Relaxed crystal structures

Li6MgSi2 (P3m1), relaxed in PBE:
{"group": "P3m1", "cell": {"a": 4.461, "c": 8.034}, "sites": [["Li", "1a", 0, 0, 0], ["Mg", "1c", "2/3", "1/3", 0.1623], ["Si", "1b", "1/3", "2/3", 0.3068], ["Li", "1a", 0, 0, 0.3468], ["Li", "1c", "2/3", "1/3", 0.4972], ["Li", "1b", "1/3", "2/3", 0.6458], ["Li", "1a", 0, 0, 0.7103], ["Si", "1c", "2/3", "1/3", 0.8223], ["Li", "1b", "1/3", "2/3", 0.9558]]}

Li2ZnSi (F-43m), relaxed in PBE:
{"group": "F-43m", "cell": {"a": 6.044}, "sites": [["Si", "4a", 0, 0, 0], ["Zn", "4c", 0.25, 0.25, 0.25], ["Li", "4d", 0.75, 0.75, 0.75], ["Li", "4b", 0.5, 0.5, 0.5]]}

Li6BeSi2 (P3m1), relaxed in PBE:
{"group": "P3m1", "cell": {"a": 4.165, "c": 7.973}, "sites": [["Li", "1a", 0, 0, 0.01], ["Li", "1c", "2/3", "1/3", 0.1669], ["Si", "1b", "1/3", "2/3", 0.3189], ["Be", "1a", 0, 0, 0.3405], ["Li", "1c", "2/3", "1/3", 0.4935], ["Li", "1b", "1/3", "2/3", 0.6555], ["Li", "1a", 0, 0, 0.7062], ["Si", "1c", "2/3", "1/3", 0.8307], ["Li", "1b", "1/3", "2/3", 0.9619]]}

Li8SiAs (R-3m), relaxed in PBE:
{"group": "R-3m", "cell": {"a": 4.434, "c": 26.69}, "sites": [["Li", "6c", 0, 0, 0.0959], ["Li", "6c", 0, 0, 0.1942], ["Li", "6c", 0, 0, 0.3076], ["Li", "6c", 0, 0, 0.3989], ["Si", "3a", 0, 0, 0], ["As", "3b", 0, 0, 0.5]]}

Li8AlAs (R-3m), relaxed in PBE:
{"group": "R-3m", "cell": {"a": 4.52, "c": 27.406}, "sites": [["Li", "6c", 0, 0, 0.0995], ["Li", "6c", 0, 0, 0.1958], ["Li", "6c", 0, 0, 0.3057], ["Li", "6c", 0, 0, 0.4012], ["Al", "3a", 0, 0, 0], ["As", "3b", 0, 0, 0.5]]}

Li8AlAs (P63mc), relaxed in PBE:
{"group": "P6_3mc", "cell": {"a": 4.52, "c": 19.07}, "sites": [["As", "2b", "1/3", "2/3", 0], ["Li", "2b", "1/3", "2/3", 0.1341], ["Li", "2b", "1/3", "2/3", 0.2686], ["Li", "2b", "1/3", "2/3", 0.4328], ["Li", "2b", "1/3", "2/3", 0.5691], ["Al", "2b", "1/3", "2/3", 0.7207], ["Li", "2b", "1/3", "2/3", 0.8667], ["Li", "2a", 0, 0, -0.008], ["Li", "2a", 0, 0, 0.1666], ["Li", "2a", 0, 0, 0.3011]]}

Li8MgAs (P63mc), relaxed in PBE:
{"group": "P6_3mc", "cell": {"a": 4.577, "c": 20.107}, "sites": [["As", "2b", "1/3", "2/3", 0], ["Li", "2b", "1/3", "2/3", 0.1256], ["Li", "2b", "1/3", "2/3", 0.2757], ["Li", "2b", "1/3", "2/3", 0.4328], ["Li", "2b", "1/3", "2/3", 0.5632], ["Mg", "2b", "1/3", "2/3", 0.7216], ["Li", "2b", "1/3", "2/3", 0.8741], ["Li", "2a", 0, 0, -0.0048], ["Li", "2a", 0, 0, 0.1651], ["Li", "2a", 0, 0, 0.3163]]}
